Relaxed surfaces of Te2PdCo21Al17 (P3m1)

Miller indices refer to the conventional cell with roughly a = 4.0 Å, c = 37.0 Å. A slab's termination, or an adsorbate's site, needn't be the most stable one. Unless it was free, the lattice is the bulk crystal's, which may come from another functional.

A (0001) slab (17 Al, 21 Co, 1 Pd and 2 Te atoms, net moment 12 μB), relaxed in r2SCAN with the first 20 atoms held:
41
Lattice="4.0126 0 0 -2.0063 3.475 0 0 0 47.748" pbc="T T F"
Te 0 0 5.902
Pd 0 2.317 7.136
Co 2.006 1.158 8.241
Co 0 0 8.716
Al 0 2.317 9.739
Co 2.006 1.158 10.571
Al 0 0 11.371
Co 0 2.317 12.216
Al 2.006 1.158 13.008
Co 0 0 13.857
Al 0 2.317 14.64
Co 2.006 1.158 15.473
Al 0 0 16.275
Co 0 2.317 17.092
Al 2.006 1.158 17.903
Co 0 0 18.718
Al 0 2.317 19.53
Co 2.006 1.158 20.345
Al 0 0 21.157
Co 0 2.317 21.972
Al 2.006 1.158 22.787
Co 0 0 23.599
Al 0 2.317 24.414
Co 2.006 1.158 25.228
Al 0 0 26.041
Co 0 2.317 26.857
Al 2.006 1.158 27.67
Co 0 0 28.482
Al 0 2.317 29.299
Co 2.006 1.158 30.105
Al 0 0 30.928
Co 0 2.317 31.725
Al 2.006 1.158 32.567
Co 0 0 33.35
Al 0 2.317 34.194
Co 2.006 1.158 35.013
Al 0 0 35.786
Co 0 2.317 36.72
Co 2.006 1.158 37.467
Co 0 0 38.176
Te 0 2.317 39.359

A (0001) slab with F added as an adsorbate (51 Al, 63 Co, 1 F, 3 Pd and 6 Te atoms, net moment 34.6 μB), relaxed in r2SCAN with the first 63 atoms held:
124
Lattice="0 6.95 0 -6.0189 3.475 0 0 0 47.748" pbc="T T F"
Te -4.013 2.317 5.898
Te 0 2.317 5.898
Te -2.006 5.792 5.898
Co 0 0 7.079
Co -2.006 3.475 7.079
Co -4.013 6.95 7.079
Co -2.006 1.158 7.786
Co -4.013 4.633 7.786
Co 0 4.633 7.786
Co -4.013 2.317 8.533
Co 0 2.317 8.533
Co -2.006 5.792 8.533
Al 0 0 9.469
Al -2.006 3.475 9.469
Al -4.013 6.95 9.469
Co -2.006 1.158 10.238
Co -4.013 4.633 10.238
Co 0 4.633 10.238
Al -4.013 2.317 11.06
Al 0 2.317 11.06
Al -2.006 5.792 11.06
Co 0 0 11.907
Co -2.006 3.475 11.907
Co -4.013 6.95 11.907
Al -2.006 1.158 12.686
Al -4.013 4.633 12.686
Al 0 4.633 12.686
Co -4.013 2.317 13.531
Co 0 2.317 13.531
Co -2.006 5.792 13.531
Al 0 0 14.326
Al -2.006 3.475 14.326
Al -4.013 6.95 14.326
Co -2.006 1.158 15.15
Co -4.013 4.633 15.15
Co 0 4.633 15.15
Al -4.013 2.317 15.955
Al 0 2.317 15.955
Al -2.006 5.792 15.955
Co 0 0 16.773
Co -2.006 3.475 16.773
Co -4.013 6.95 16.773
Al -2.006 1.158 17.583
Al -4.013 4.633 17.583
Al 0 4.633 17.583
Co -4.013 2.317 18.399
Co 0 2.317 18.399
Co -2.006 5.792 18.399
Al 0 0 19.21
Al -2.006 3.475 19.21
Al -4.013 6.95 19.21
Co -2.006 1.158 20.026
Co -4.013 4.633 20.026
Co 0 4.633 20.026
Al -4.013 2.317 20.837
Al 0 2.317 20.837
Al -2.006 5.792 20.837
Co 0 0 21.651
Co -2.006 3.475 21.651
Co -4.013 6.95 21.651
Al -2.006 1.158 22.464
Al -4.013 4.633 22.464
Al 0 4.633 22.464
Co -3.993 2.306 23.283
Co -6.002 5.779 23.281
Co -1.987 5.784 23.281
Al -5.986 3.457 24.1
Al -1.971 3.46 24.1
Al -3.981 6.928 24.1
Co -1.958 1.131 24.914
Co -3.966 4.603 24.914
Co -5.969 8.084 24.914
Al -3.951 2.282 25.733
Al -5.956 5.759 25.731
Al -1.946 5.754 25.731
Co -5.943 3.432 26.549
Co -1.931 3.43 26.549
Co -3.935 6.909 26.549
Al -1.919 1.109 27.363
Al -3.925 4.586 27.361
Al -5.933 8.058 27.362
Co -3.913 2.26 28.181
Co -5.921 5.734 28.181
Co -1.906 5.737 28.181
Al -5.912 3.415 28.994
Al -1.9 3.417 28.994
Al -3.909 6.889 28.993
Co -1.891 1.093 29.806
Co -3.9 4.568 29.803
Co -5.905 8.046 29.803
Al -3.895 2.251 30.629
Al -5.901 5.728 30.63
Al -1.891 5.724 30.63
Co -5.895 3.405 31.425
Co -1.886 3.406 31.423
Co -3.892 6.883 31.422
Al -1.885 1.09 32.262
Al -3.887 4.567 32.264
Al -5.898 8.036 32.264
Co -3.889 2.247 33.06
Co -5.895 5.719 33.06
Co -1.879 5.723 33.06
Al -5.895 3.405 33.9
Al -1.88 3.408 33.902
Al -3.889 6.877 33.9
Co -1.884 1.089 34.694
Co -3.887 4.562 34.704
Co -5.892 8.039 34.704
Al -3.884 2.245 35.527
Al -5.894 5.722 35.537
Al -1.881 5.72 35.538
Co -5.879 3.394 36.531
Co -1.884 3.413 36.555
Co -3.894 6.875 36.552
Co -1.882 1.088 37.007
Co -3.878 4.575 37.047
Co -5.898 8.021 37.048
Pd -3.911 2.26 38.095
Pd -5.925 5.657 38.153
Pd -1.84 5.776 38.152
Te -1.926 3.43 39.329
Te -3.935 6.902 39.322
Te -6.004 10.415 39.574
F -1.304 0.762 40.931

A (0001) slab with F added as an adsorbate (51 Al, 63 Co, 1 F, 3 Pd and 6 Te atoms, net moment 34.2 μB), relaxed in r2SCAN with the first 60 atoms held:
124
Lattice="0 6.95 0 -6.0189 3.475 0 0 0 47.748" pbc="T T F"
Te 0 0 5.902
Te -2.006 3.475 5.902
Te -4.013 6.95 5.902
Pd -4.013 2.317 7.136
Pd 0 2.317 7.136
Pd -2.006 5.792 7.136
Co -2.006 1.158 8.241
Co -4.013 4.633 8.241
Co 0 4.633 8.241
Co 0 0 8.716
Co -2.006 3.475 8.716
Co -4.013 6.95 8.716
Al -4.013 2.317 9.739
Al 0 2.317 9.739
Al -2.006 5.792 9.739
Co -2.006 1.158 10.571
Co -4.013 4.633 10.571
Co 0 4.633 10.571
Al 0 0 11.371
Al -2.006 3.475 11.371
Al -4.013 6.95 11.371
Co -4.013 2.317 12.216
Co 0 2.317 12.216
Co -2.006 5.792 12.216
Al -2.006 1.158 13.008
Al -4.013 4.633 13.008
Al 0 4.633 13.008
Co 0 0 13.857
Co -2.006 3.475 13.857
Co -4.013 6.95 13.857
Al -4.013 2.317 14.64
Al 0 2.317 14.64
Al -2.006 5.792 14.64
Co -2.006 1.158 15.473
Co -4.013 4.633 15.473
Co 0 4.633 15.473
Al 0 0 16.275
Al -2.006 3.475 16.275
Al -4.013 6.95 16.275
Co -4.013 2.317 17.092
Co 0 2.317 17.092
Co -2.006 5.792 17.092
Al -2.006 1.158 17.903
Al -4.013 4.633 17.903
Al 0 4.633 17.903
Co 0 0 18.718
Co -2.006 3.475 18.718
Co -4.013 6.95 18.718
Al -4.013 2.317 19.53
Al 0 2.317 19.53
Al -2.006 5.792 19.53
Co -2.006 1.158 20.345
Co -4.013 4.633 20.345
Co 0 4.633 20.345
Al 0 0 21.157
Al -2.006 3.475 21.157
Al -4.013 6.95 21.157
Co -4.013 2.317 21.972
Co 0 2.317 21.972
Co -2.006 5.792 21.972
Al -4.013 4.613 22.791
Al -0.003 4.612 22.791
Al -2.003 8.087 22.791
Co -2.009 3.44 23.604
Co -4.013 6.914 23.604
Co -6.016 10.39 23.604
Al -0.004 2.264 24.423
Al -2.002 5.739 24.423
Al -4.013 9.214 24.423
Co -4.013 4.564 25.237
Co -6.016 8.039 25.237
Co -2.009 8.039 25.237
Al -2.003 3.39 26.054
Al -4.013 6.865 26.055
Al -0.003 6.865 26.054
Co -6.016 5.689 26.872
Co -2.009 5.689 26.872
Co -4.013 9.165 26.871
Al -4.013 4.516 27.688
Al -0.003 4.517 27.686
Al -2.003 7.992 27.686
Co -2.009 3.342 28.505
Co -4.013 6.818 28.505
Co -6.017 10.292 28.505
Al -0.002 2.174 29.318
Al -2.004 5.649 29.318
Al -4.013 9.123 29.318
Co -4.013 4.476 30.136
Co -6.018 7.953 30.134
Co -2.007 7.953 30.134
Al -2.005 3.312 30.949
Al -4.013 6.787 30.949
Al -0.002 6.787 30.949
Co -6.015 5.622 31.758
Co -2.01 5.622 31.758
Co -4.013 9.09 31.758
Al -4.013 4.456 32.588
Al -0.004 4.459 32.585
Al -2.002 7.934 32.585
Co -2.01 3.294 33.378
Co -4.013 6.767 33.388
Co -6.015 10.244 33.378
Al -0.005 2.134 34.219
Al -2.001 5.609 34.219
Al -4.013 9.091 34.213
Co -4.013 4.453 35.033
Co -6.015 7.926 35.021
Co -2.011 7.926 35.021
Al -2.005 3.298 35.818
Al -4.013 6.773 35.825
Al -0.001 6.773 35.818
Co -0.006 2.139 36.741
Co -2 5.614 36.741
Co -4.013 9.09 36.733
Co -4.013 4.467 37.505
Co -6.01 7.934 37.482
Co -2.015 7.934 37.482
Co -2.026 3.319 38.216
Co -4.013 6.778 38.219
Co -5.999 10.269 38.216
Te -0.028 2.171 39.374
Te -1.978 5.646 39.374
Te -4.013 2.337 39.467
F -4.013 3.668 41.034

A (0001) slab with F added as an adsorbate (51 Al, 63 Co, 1 F, 3 Pd and 6 Te atoms, net moment 34.3 μB), relaxed in r2SCAN with the first 60 atoms held:
124
Lattice="0 6.95 0 -6.0189 3.475 0 0 0 47.748" pbc="T T F"
Te 0 0 5.902
Te -2.006 3.475 5.902
Te -4.013 6.95 5.902
Pd -4.013 2.317 7.136
Pd 0 2.317 7.136
Pd -2.006 5.792 7.136
Co -2.006 1.158 8.241
Co -4.013 4.633 8.241
Co 0 4.633 8.241
Co 0 0 8.716
Co -2.006 3.475 8.716
Co -4.013 6.95 8.716
Al -4.013 2.317 9.739
Al 0 2.317 9.739
Al -2.006 5.792 9.739
Co -2.006 1.158 10.571
Co -4.013 4.633 10.571
Co 0 4.633 10.571
Al 0 0 11.371
Al -2.006 3.475 11.371
Al -4.013 6.95 11.371
Co -4.013 2.317 12.216
Co 0 2.317 12.216
Co -2.006 5.792 12.216
Al -2.006 1.158 13.008
Al -4.013 4.633 13.008
Al 0 4.633 13.008
Co 0 0 13.857
Co -2.006 3.475 13.857
Co -4.013 6.95 13.857
Al -4.013 2.317 14.64
Al 0 2.317 14.64
Al -2.006 5.792 14.64
Co -2.006 1.158 15.473
Co -4.013 4.633 15.473
Co 0 4.633 15.473
Al 0 0 16.275
Al -2.006 3.475 16.275
Al -4.013 6.95 16.275
Co -4.013 2.317 17.092
Co 0 2.317 17.092
Co -2.006 5.792 17.092
Al -2.006 1.158 17.903
Al -4.013 4.633 17.903
Al 0 4.633 17.903
Co 0 0 18.718
Co -2.006 3.475 18.718
Co -4.013 6.95 18.718
Al -4.013 2.317 19.53
Al 0 2.317 19.53
Al -2.006 5.792 19.53
Co -2.006 1.158 20.345
Co -4.013 4.633 20.345
Co 0 4.633 20.345
Al 0 0 21.157
Al -2.006 3.475 21.157
Al -4.013 6.95 21.157
Co -4.013 2.317 21.972
Co 0 2.317 21.972
Co -2.006 5.792 21.972
Al -4.004 4.628 22.791
Al -6.01 8.104 22.791
Al -1.998 8.103 22.791
Co -1.988 3.465 23.606
Co -3.997 6.943 23.604
Co -6.005 10.415 23.604
Al -6 5.781 24.422
Al -1.987 5.781 24.422
Al -3.994 9.255 24.422
Co -3.993 4.622 25.235
Co -5.994 8.095 25.236
Co -1.983 8.094 25.236
Al -1.977 3.458 26.053
Al -3.982 6.933 26.052
Al -5.989 10.407 26.052
Co -5.982 5.77 26.871
Co -1.968 5.774 26.87
Co -3.978 9.242 26.87
Al -1.965 1.134 27.685
Al -3.97 4.609 27.683
Al -5.977 8.085 27.685
Co -1.956 3.446 28.504
Co -3.964 6.924 28.504
Co -5.972 10.396 28.504
Al -3.963 2.288 29.316
Al -5.968 5.762 29.315
Al -1.956 5.763 29.316
Co -1.952 1.128 30.133
Co -3.962 4.604 30.129
Co -5.965 8.076 30.133
Al -1.953 3.444 30.946
Al -3.956 6.918 30.947
Al -5.963 10.391 30.947
Co -5.959 5.757 31.753
Co -1.947 5.761 31.755
Co -3.957 9.23 31.755
Al -3.951 4.598 32.581
Al -5.961 8.076 32.586
Al -1.949 8.074 32.586
Co -5.959 3.44 33.38
Co -1.945 3.439 33.371
Co -3.953 6.915 33.38
Al -3.95 2.283 34.218
Al -5.963 5.759 34.202
Al -1.946 5.755 34.218
Co -3.959 4.603 35.013
Co -5.954 8.075 35.028
Co -1.945 8.069 35.028
Al -5.96 3.442 35.829
Al -1.954 3.445 35.806
Al -3.955 6.915 35.829
Co -5.964 5.76 36.693
Co -1.949 5.762 36.75
Co -3.958 9.232 36.75
Co -3.961 4.604 37.458
Co -5.966 8.083 37.495
Co -1.958 8.076 37.495
Co -1.933 3.433 38.192
Co -5.984 3.454 38.25
Co -3.977 6.93 38.25
Te -3.935 2.322 39.385
Te 0 2.317 39.398
Te -1.972 5.722 39.385
F -0.745 2.747 41.243

A (0001) slab with F added as an adsorbate (51 Al, 63 Co, 1 F, 3 Pd and 6 Te atoms, net moment 32.1 μB), relaxed in r2SCAN with the first 60 atoms held:
124
Lattice="0 6.95 0 -6.0189 3.475 0 0 0 47.748" pbc="T T F"
Te 0 0 5.902
Te -2.006 3.475 5.902
Te -4.013 6.95 5.902
Pd -4.013 2.317 7.136
Pd 0 2.317 7.136
Pd -2.006 5.792 7.136
Co -2.006 1.158 8.241
Co -4.013 4.633 8.241
Co 0 4.633 8.241
Co 0 0 8.716
Co -2.006 3.475 8.716
Co -4.013 6.95 8.716
Al -4.013 2.317 9.739
Al 0 2.317 9.739
Al -2.006 5.792 9.739
Co -2.006 1.158 10.571
Co -4.013 4.633 10.571
Co 0 4.633 10.571
Al 0 0 11.371
Al -2.006 3.475 11.371
Al -4.013 6.95 11.371
Co -4.013 2.317 12.216
Co 0 2.317 12.216
Co -2.006 5.792 12.216
Al -2.006 1.158 13.008
Al -4.013 4.633 13.008
Al 0 4.633 13.008
Co 0 0 13.857
Co -2.006 3.475 13.857
Co -4.013 6.95 13.857
Al -4.013 2.317 14.64
Al 0 2.317 14.64
Al -2.006 5.792 14.64
Co -2.006 1.158 15.473
Co -4.013 4.633 15.473
Co 0 4.633 15.473
Al 0 0 16.275
Al -2.006 3.475 16.275
Al -4.013 6.95 16.275
Co -4.013 2.317 17.092
Co 0 2.317 17.092
Co -2.006 5.792 17.092
Al -2.006 1.158 17.903
Al -4.013 4.633 17.903
Al 0 4.633 17.903
Co 0 0 18.718
Co -2.006 3.475 18.718
Co -4.013 6.95 18.718
Al -4.013 2.317 19.53
Al 0 2.317 19.53
Al -2.006 5.792 19.53
Co -2.006 1.158 20.345
Co -4.013 4.633 20.345
Co 0 4.633 20.345
Al 0 0 21.157
Al -2.006 3.475 21.157
Al -4.013 6.95 21.157
Co -4.013 2.317 21.972
Co 0 2.317 21.972
Co -2.006 5.792 21.972
Al -2.006 1.158 22.787
Al -4.013 4.633 22.787
Al 0 4.633 22.787
Co -2.005 3.474 23.598
Co -0.001 6.949 23.598
Co -4.013 6.951 23.598
Al -4.013 2.317 24.416
Al 0 2.317 24.416
Al -2.006 5.792 24.416
Co -2.006 1.158 25.232
Co -4.013 4.633 25.231
Co 0 4.633 25.232
Al 0 0 26.047
Al -2.006 3.475 26.047
Al -4.013 6.95 26.047
Co -4.013 2.317 26.866
Co 0 2.316 26.866
Co -2.007 5.791 26.866
Al -2.006 1.158 27.676
Al -4.013 4.633 27.678
Al 0 4.633 27.676
Co -2.003 3.473 28.492
Co -0.003 6.948 28.492
Co -4.013 6.954 28.492
Al -4.013 2.319 29.305
Al -6.017 5.791 29.305
Al -2.008 5.791 29.305
Co -2.006 1.158 30.12
Co -4.013 4.633 30.119
Co 0 4.633 30.12
Al -6.016 3.477 30.936
Al -2.009 3.477 30.936
Al -4.013 6.947 30.936
Co -0.004 2.319 31.743
Co -2.002 5.794 31.743
Co -4.013 9.261 31.743
Al -2.006 1.158 32.575
Al -4.013 4.633 32.573
Al 0 4.633 32.575
Co -6.016 3.477 33.362
Co -2.01 3.477 33.362
Co -4.013 6.946 33.362
Al -4.013 2.316 34.205
Al 0 2.317 34.205
Al -2.006 5.792 34.205
Co -2.006 1.158 35.009
Co -4.013 4.633 35.019
Co 0 4.633 35.009
Al -2.006 3.475 35.8
Al -0.001 6.95 35.8
Al -4.013 6.951 35.8
Co -0.002 2.318 36.721
Co -2.005 5.793 36.721
Co -4.013 9.265 36.721
Co -2.006 1.158 37.484
Co -4.013 4.633 37.486
Co 0 4.633 37.484
Co -1.996 3.469 38.181
Co -0.01 6.944 38.181
Co -4.013 6.962 38.181
Te -4.013 2.371 39.37
Te -5.972 5.765 39.37
Te -2.053 5.765 39.37
F -4.013 4.633 40.699

A (0001) slab with F added as an adsorbate (51 Al, 63 Co, 1 F, 3 Pd and 6 Te atoms, net moment 34.1 μB), relaxed in r2SCAN with the first 60 atoms held:
124
Lattice="0 6.95 0 -6.0189 3.475 0 0 0 47.748" pbc="T T F"
Te 0 0 5.902
Te -2.006 3.475 5.902
Te -4.013 6.95 5.902
Pd -4.013 2.317 7.136
Pd 0 2.317 7.136
Pd -2.006 5.792 7.136
Co -2.006 1.158 8.241
Co -4.013 4.633 8.241
Co 0 4.633 8.241
Co 0 0 8.716
Co -2.006 3.475 8.716
Co -4.013 6.95 8.716
Al -4.013 2.317 9.739
Al 0 2.317 9.739
Al -2.006 5.792 9.739
Co -2.006 1.158 10.571
Co -4.013 4.633 10.571
Co 0 4.633 10.571
Al 0 0 11.371
Al -2.006 3.475 11.371
Al -4.013 6.95 11.371
Co -4.013 2.317 12.216
Co 0 2.317 12.216
Co -2.006 5.792 12.216
Al -2.006 1.158 13.008
Al -4.013 4.633 13.008
Al 0 4.633 13.008
Co 0 0 13.857
Co -2.006 3.475 13.857
Co -4.013 6.95 13.857
Al -4.013 2.317 14.64
Al 0 2.317 14.64
Al -2.006 5.792 14.64
Co -2.006 1.158 15.473
Co -4.013 4.633 15.473
Co 0 4.633 15.473
Al 0 0 16.275
Al -2.006 3.475 16.275
Al -4.013 6.95 16.275
Co -4.013 2.317 17.092
Co 0 2.317 17.092
Co -2.006 5.792 17.092
Al -2.006 1.158 17.903
Al -4.013 4.633 17.903
Al 0 4.633 17.903
Co 0 0 18.718
Co -2.006 3.475 18.718
Co -4.013 6.95 18.718
Al -4.013 2.317 19.53
Al 0 2.317 19.53
Al -2.006 5.792 19.53
Co -2.006 1.158 20.345
Co -4.013 4.633 20.345
Co 0 4.633 20.345
Al 0 0 21.157
Al -2.006 3.475 21.157
Al -4.013 6.95 21.157
Co -4.013 2.317 21.972
Co 0 2.317 21.972
Co -2.006 5.792 21.972
Al -1.997 1.153 22.792
Al -4.002 4.628 22.79
Al -6.009 8.102 22.79
Co -6.002 3.465 23.605
Co -1.988 3.47 23.604
Co -3.999 6.937 23.604
Al -3.988 2.303 24.422
Al -5.995 5.779 24.423
Al -1.983 5.778 24.423
Co -1.972 1.138 25.24
Co -3.981 4.617 25.238
Co -5.989 8.089 25.238
Al -5.983 3.454 26.055
Al -1.97 3.455 26.053
Al -3.978 6.929 26.053
Co -3.976 2.295 26.869
Co -5.977 5.769 26.871
Co -1.965 5.767 26.871
Al -1.96 1.132 27.685
Al -3.965 4.607 27.684
Al -5.972 8.08 27.684
Co -5.965 3.444 28.507
Co -1.951 3.447 28.503
Co -3.96 6.916 28.503
Al -3.954 2.283 29.316
Al -5.961 5.759 29.315
Al -1.949 5.758 29.315
Co -1.94 1.12 30.132
Co -3.949 4.599 30.135
Co -5.957 8.07 30.135
Al -1.942 3.436 30.944
Al -3.947 6.914 30.944
Al -5.951 3.436 30.952
Co -3.946 2.278 31.753
Co -5.95 5.751 31.756
Co -1.937 5.752 31.756
Al -1.936 1.118 32.582
Al -3.943 4.59 32.586
Al -5.946 8.07 32.586
Co -5.946 3.433 33.39
Co -1.933 3.434 33.369
Co -3.94 6.907 33.369
Al -3.938 2.273 34.22
Al -1.933 5.745 34.211
Al -5.942 5.751 34.211
Co -1.914 1.105 35.02
Co -3.943 4.584 35.035
Co -5.941 8.073 35.035
Al -1.934 3.424 35.788
Al -3.932 6.913 35.788
Al -5.948 3.434 35.887
Co -3.945 2.277 36.748
Co -1.939 5.736 36.707
Co -5.936 5.761 36.707
Co -1.893 1.093 37.469
Co -3.974 4.574 37.509
Co -5.948 8.104 37.509
Co -1.926 3.433 38.137
Co -3.936 6.901 38.137
Co -5.801 3.349 38.502
Te -2.08 5.662 39.317
Te -5.944 5.92 39.317
Te -3.677 2.123 39.391
F -5.91 3.412 40.488
